Relaxed crystal structures

NaMg2Br5 (Cmcm), relaxed in HSE06:
{"group": "Cmcm", "cell": {"a": 5.414, "b": 13.109, "c": 13.533}, "sites": [["Na", "4c", 0, 0.2194, 0.25], ["Mg", "8f", 0, 0.137, 0.5534], ["Br", "4c", 0, 0.7915, 0.25], ["Br", "8f", 0, 0.048, 0.1181], ["Br", "8f", 0, 0.323, 0.0447]]}

NaCa2Br5 (Cmcm), relaxed in HSE06:
{"group": "Cmcm", "cell": {"a": 5.729, "b": 14.156, "c": 14.334}, "sites": [["Na", "4c", 0, 0.2077, 0.25], ["Ca", "8f", 0, 0.1392, 0.5597], ["Br", "4c", 0, 0.779, 0.25], ["Br", "8f", 0, 0.0511, 0.1189], ["Br", "8f", 0, 0.3169, 0.0575]]}

TlCa2I5 (Cmcm), relaxed in HSE06:
{"group": "Cmcm", "cell": {"a": 4.549, "b": 15.562, "c": 19.194}, "sites": [["Tl", "4c", 0, 0.5372, 0.25], ["Ca", "8f", 0, 0.2913, 0.0998], ["I", "4c", 0, 0.209, 0.25], ["I", "8f", 0, 0.3415, 0.5605], ["I", "8f", 0, 0.0771, 0.6326]]}

CsBa2I5 (Cmcm), relaxed in HSE06:
{"group": "Cmcm", "cell": {"a": 5.114, "b": 16.927, "c": 20.743}, "sites": [["Cs", "4c", 0, 0.5594, 0.25], ["Ba", "8f", 0, 0.3118, 0.099], ["I", "4c", 0, 0.2298, 0.25], ["I", "8f", 0, 0.3236, 0.5683], ["I", "8f", 0, 0.0596, 0.6346]]}

CsSr2I5 (Cmcm), relaxed in HSE06:
{"group": "Cmcm", "cell": {"a": 4.84, "b": 16.775, "c": 20.03}, "sites": [["Cs", "4c", 0, 0.5475, 0.25], ["Sr", "8f", 0, 0.3007, 0.0989], ["I", "4c", 0, 0.2269, 0.25], ["I", "8f", 0, 0.33, 0.565], ["I", "8f", 0, 0.0725, 0.6287]]}

CsSr2I5 (Cmcm), relaxed in HSEsol:
{"group": "Cmcm", "cell": {"a": 4.758, "b": 16.011, "c": 19.756}, "sites": [["Cs", "4c", 0, 0.5528, 0.25], ["Sr", "8f", 0, 0.3068, 0.0969], ["I", "4c", 0, 0.2374, 0.25], ["I", "8f", 0, 0.3308, 0.5677], ["I", "8f", 0, 0.0609, 0.6255]]}

CsBa2Br5 (Cmcm), relaxed in HSE06:
{"group": "Cmcm", "cell": {"a": 4.846, "b": 15.99, "c": 19.233}, "sites": [["Cs", "4c", 0, 0.568, 0.25], ["Ba", "8f", 0, 0.3185, 0.0991], ["Br", "4c", 0, 0.2359, 0.25], ["Br", "8f", 0, 0.3138, 0.5696], ["Br", "8f", 0, 0.0573, 0.6351]]}

CsYb2I5 (Cmcm), relaxed in HSE06:
{"group": "Cmcm", "cell": {"a": 4.636, "b": 16.616, "c": 19.387}, "sites": [["Cs", "4c", 0, 0.5439, 0.25], ["Yb", "8f", 0, 0.297, 0.098], ["I", "4c", 0, 0.2303, 0.25], ["I", "8f", 0, 0.331, 0.5642], ["I", "8f", 0, 0.0782, 0.6233]]}

CsSr2I5 (P21/c), relaxed in HSE06:
{"group": "P2_1/c", "cell": {"a": 10.344, "b": 9.24, "c": 14.533, "beta": 90.39}, "sites": [["Cs", "4e", 0.0082, 0.0578, 0.333], ["Sr", "4e", 0.2552, 0.5688, 0.4942], ["Sr", "4e", 0.4969, 0.5255, 0.1801], ["I", "4e", 0.0343, 0.1761, 0.0747], ["I", "4e", 0.2793, 0.6865, 0.7147], ["I", "4e", 0.2884, 0.1598, 0.8161], ["I", "4e", 0.2942, 0.5479, 0.9968], ["I", "4e", 0.4595, 0.1606, 0.0996]]}

CsSr2I5 (I4/mcm), relaxed in HSE06:
{"group": "I4/mcm", "cell": {"a": 9.254, "c": 16.511}, "sites": [["Cs", "4a", 0, 0, 0.25], ["Sr", "8h", 0.1576, 0.6576, 0], ["I", "4c", 0, 0, 0], ["I", "16l", 0.148, 0.648, 0.3733]]}
